Relaxed surfaces of Gd2TiO5 (Pnma)

Miller indices refer to the conventional cell with roughly a = 10.5 Å, b = 3.7 Å, c = 11.3 Å. A slab's termination, or an adsorbate's site, needn't be the most stable one. Unless it was free, the lattice is the bulk crystal's, which may come from another functional.

A (210) slab with H added as an adsorbate (Gd24HO60Ti12, net moment 0.7 μB), relaxed in r2SCAN with the first 54 atoms held:
97
Lattice="11.336 0 0 0 12.8823 0 0 0 23.1849" pbc="T T F"
O 2.932 1.658 6.364
O 2.736 8.1 6.363
O 7.015 1.598 6.483
O 9.989 8.039 6.483
O 11.005 1.406 6.576
O 6 7.846 6.577
O 7.518 4.718 6.653
O 9.488 11.16 6.653
O 1.176 4.879 6.828
O 4.492 11.321 6.828
Ti 1.381 1.077 7.14
Ti 4.287 7.518 7.14
Gd 5.045 0.607 7.245
Gd 0.623 7.048 7.246
Gd 8.809 0.393 7.27
Gd 3.089 3.825 7.335
Gd 8.195 6.835 7.27
Gd 2.578 10.266 7.335
Ti 7.075 3.225 7.469
Gd 10.755 3.64 7.542
Ti 9.93 9.666 7.47
Gd 6.248 10.081 7.542
O 5.182 2.933 7.828
O 0.486 9.374 7.829
O 3.903 5.972 7.982
O 1.765 12.413 7.982
O 8.787 2.579 8.095
O 8.217 9.021 8.095
O 10.128 5.813 8.17
O 6.876 12.253 8.17
O 1.376 2.473 8.354
O 4.292 8.914 8.354
O 9.545 0.389 9.492
O 4.489 0.643 9.493
O 7.012 3.791 9.47
O 7.458 6.83 9.492
O 1.179 7.084 9.494
O 9.992 10.233 9.471
O 3.063 3.865 9.582
O 2.604 10.306 9.582
O 10.898 3.517 9.806
O 6.106 9.958 9.805
Gd 5.042 2.79 10.237
Ti 1.394 3.209 10.217
Gd 0.626 9.231 10.238
Ti 4.274 9.65 10.216
Gd 3.14 6.083 10.275
Gd 2.528 12.524 10.275
Gd 8.808 2.534 10.41
Gd 10.71 5.827 10.448
Gd 8.196 8.975 10.41
Gd 6.294 12.269 10.447
Ti 7.062 5.408 10.468
Ti 9.942 11.849 10.468
O 5.224 5.072 10.904
O 0.451 11.547 10.892
O 8.733 4.753 11.108
O 8.266 11.198 11.116
O 6.862 1.551 11.193
O 1.774 1.785 11.209
O 1.338 4.832 11.225
O 10.157 7.98 11.203
O 3.859 8.205 11.197
O 4.333 11.274 11.244
O 7.044 6.16 12.334
O 9.961 12.605 12.344
O 1.202 9.263 12.53
O 4.473 2.725 12.569
O 3.119 6 12.612
O 9.525 2.645 12.725
O 7.419 9.106 12.725
O 2.574 12.534 12.661
O 10.837 5.698 12.857
O 6.161 12.219 12.906
Gd 0.584 11.433 13.137
Gd 5.096 4.988 13.151
Ti 1.383 5.394 13.213
Ti 4.271 11.729 13.153
Gd 8.764 4.824 13.347
Gd 6.395 1.624 13.413
Gd 2.443 1.838 13.398
Gd 10.709 8.034 13.438
Gd 3.138 8.193 13.389
Gd 8.244 11.246 13.351
Ti 9.955 1.109 13.561
Ti 7.042 7.55 13.553
O 6.857 3.765 13.883
O 10.162 10.203 13.87
O 3.869 10.264 14.024
O 0.342 0.81 14.124
O 1.773 3.892 14.054
O 5.334 7.189 14.121
O 1.332 7.018 14.194
O 8.595 6.978 14.331
O 8.417 0.531 14.361
O 4.322 0.638 14.475
H 4.334 0.342 15.39

A (210) slab with H added as an adsorbate (Gd24HO60Ti12, net moment 1 μB), relaxed in r2SCAN with the first 54 atoms held:
97
Lattice="11.336 0 0 0 12.8823 0 0 0 23.1849" pbc="T T F"
O 2.932 1.658 6.364
O 2.736 8.1 6.363
O 7.015 1.598 6.483
O 9.989 8.039 6.483
O 11.005 1.406 6.576
O 6 7.846 6.577
O 7.518 4.718 6.653
O 9.488 11.16 6.653
O 1.176 4.879 6.828
O 4.492 11.321 6.828
Ti 1.381 1.077 7.14
Ti 4.287 7.518 7.14
Gd 5.045 0.607 7.245
Gd 0.623 7.048 7.246
Gd 8.809 0.393 7.27
Gd 3.089 3.825 7.335
Gd 8.195 6.835 7.27
Gd 2.578 10.266 7.335
Ti 7.075 3.225 7.469
Gd 10.755 3.64 7.542
Ti 9.93 9.666 7.47
Gd 6.248 10.081 7.542
O 5.182 2.933 7.828
O 0.486 9.374 7.829
O 3.903 5.972 7.982
O 1.765 12.413 7.982
O 8.787 2.579 8.095
O 8.217 9.021 8.095
O 10.128 5.813 8.17
O 6.876 12.253 8.17
O 1.376 2.473 8.354
O 4.292 8.914 8.354
O 9.545 0.389 9.492
O 4.489 0.643 9.493
O 7.012 3.791 9.47
O 7.458 6.83 9.492
O 1.179 7.084 9.494
O 9.992 10.233 9.471
O 3.063 3.865 9.582
O 2.604 10.306 9.582
O 10.898 3.517 9.806
O 6.106 9.958 9.805
Gd 5.042 2.79 10.237
Ti 1.394 3.209 10.217
Gd 0.626 9.231 10.238
Ti 4.274 9.65 10.216
Gd 3.14 6.083 10.275
Gd 2.528 12.524 10.275
Gd 8.808 2.534 10.41
Gd 10.71 5.827 10.448
Gd 8.196 8.975 10.41
Gd 6.294 12.269 10.447
Ti 7.062 5.408 10.468
Ti 9.942 11.849 10.468
O 5.227 5.097 10.883
O 0.437 11.556 10.875
O 8.725 4.755 11.108
O 8.276 11.198 11.109
O 6.858 1.531 11.193
O 1.815 1.767 11.183
O 1.338 4.765 11.246
O 10.145 7.992 11.183
O 3.877 8.23 11.185
O 4.333 11.263 11.22
O 7.031 6.154 12.335
O 9.965 12.609 12.331
O 4.475 2.782 12.494
O 1.194 9.307 12.508
O 3.144 6.07 12.63
O 2.565 12.445 12.6
O 9.568 2.669 12.715
O 7.461 9.096 12.713
O 10.79 5.739 12.874
O 6.173 12.127 12.851
Gd 0.577 11.437 13.137
Gd 5.052 4.984 13.151
Ti 1.312 5.57 13.24
Ti 4.297 11.81 13.21
Gd 6.313 1.58 13.435
Gd 2.597 1.719 13.362
Gd 8.719 4.812 13.358
Gd 10.653 8.076 13.425
Gd 3.147 8.242 13.394
Gd 8.249 11.255 13.353
Ti 9.963 1.122 13.544
Ti 7.034 7.553 13.551
O 6.828 3.74 13.88
O 10.157 10.223 13.888
O 3.892 10.324 14.043
O 0.353 0.834 14.103
O 5.329 7.236 14.124
O 4.347 0.564 14.196
O 2.21 3.91 14.186
O 1.293 7.144 14.227
O 8.416 0.539 14.33
O 8.569 6.97 14.347
H 1.884 3.955 15.09

A (210) slab with H added as an adsorbate (Gd24HO60Ti12, net moment 1 μB), relaxed in HSE06+D4 with the first 54 atoms held:
97
Lattice="11.336 0 0 0 12.8823 0 0 0 23.1849" pbc="T T F"
O 2.932 1.658 6.364
O 2.736 8.1 6.363
O 7.015 1.598 6.483
O 9.989 8.039 6.483
O 11.005 1.406 6.576
O 6 7.846 6.577
O 7.518 4.718 6.653
O 9.488 11.16 6.653
O 1.176 4.879 6.828
O 4.492 11.321 6.828
Ti 1.381 1.077 7.14
Ti 4.287 7.518 7.14
Gd 5.045 0.607 7.245
Gd 0.623 7.048 7.246
Gd 8.809 0.393 7.27
Gd 3.089 3.825 7.335
Gd 8.195 6.835 7.27
Gd 2.578 10.266 7.335
Ti 7.075 3.225 7.469
Gd 10.755 3.64 7.542
Ti 9.93 9.666 7.47
Gd 6.248 10.081 7.542
O 5.182 2.933 7.828
O 0.486 9.374 7.829
O 3.903 5.972 7.982
O 1.765 12.413 7.982
O 8.787 2.579 8.095
O 8.217 9.021 8.095
O 10.128 5.813 8.17
O 6.876 12.253 8.17
O 1.376 2.473 8.354
O 4.292 8.914 8.354
O 9.545 0.389 9.492
O 4.489 0.643 9.493
O 7.012 3.791 9.47
O 7.458 6.83 9.492
O 1.179 7.084 9.494
O 9.992 10.233 9.471
O 3.063 3.865 9.582
O 2.604 10.306 9.582
O 10.898 3.517 9.806
O 6.106 9.958 9.805
Gd 5.042 2.79 10.237
Ti 1.394 3.209 10.217
Gd 0.626 9.231 10.238
Ti 4.274 9.65 10.216
Gd 3.14 6.083 10.275
Gd 2.528 12.524 10.275
Gd 8.808 2.534 10.41
Gd 10.71 5.827 10.448
Gd 8.196 8.975 10.41
Gd 6.294 12.269 10.447
Ti 7.062 5.408 10.468
Ti 9.942 11.849 10.468
O 5.239 5.083 10.882
O 0.432 11.541 10.873
O 8.723 4.755 11.089
O 8.283 11.196 11.092
O 6.861 1.556 11.165
O 1.764 1.8 11.184
O 1.338 4.817 11.202
O 10.149 7.972 11.18
O 3.868 8.223 11.175
O 4.331 11.236 11.19
O 7.048 6.157 12.299
O 9.965 12.604 12.307
O 4.47 2.73 12.531
O 1.185 9.238 12.485
O 3.113 5.987 12.581
O 2.552 12.553 12.597
O 9.544 2.637 12.696
O 7.418 9.093 12.702
O 10.843 5.688 12.822
O 6.192 12.226 12.849
Gd 5.1 4.982 13.123
Gd 0.613 11.418 13.114
Ti 1.384 5.386 13.184
Ti 4.256 11.683 13.204
Gd 8.767 4.811 13.319
Gd 8.242 11.253 13.319
Gd 6.379 1.603 13.376
Gd 2.455 1.812 13.37
Gd 10.706 8.03 13.403
Gd 3.113 8.201 13.381
Ti 9.965 1.102 13.521
Ti 7.046 7.541 13.517
O 6.86 3.759 13.823
O 10.167 10.196 13.816
O 1.765 3.89 14.002
O 0.33 0.802 14.09
O 5.356 7.177 14.08
O 3.705 10.223 14.065
O 1.322 7 14.155
O 8.443 0.532 14.318
O 8.584 6.963 14.288
O 4.337 0.684 14.468
H 4.356 0.43 15.392
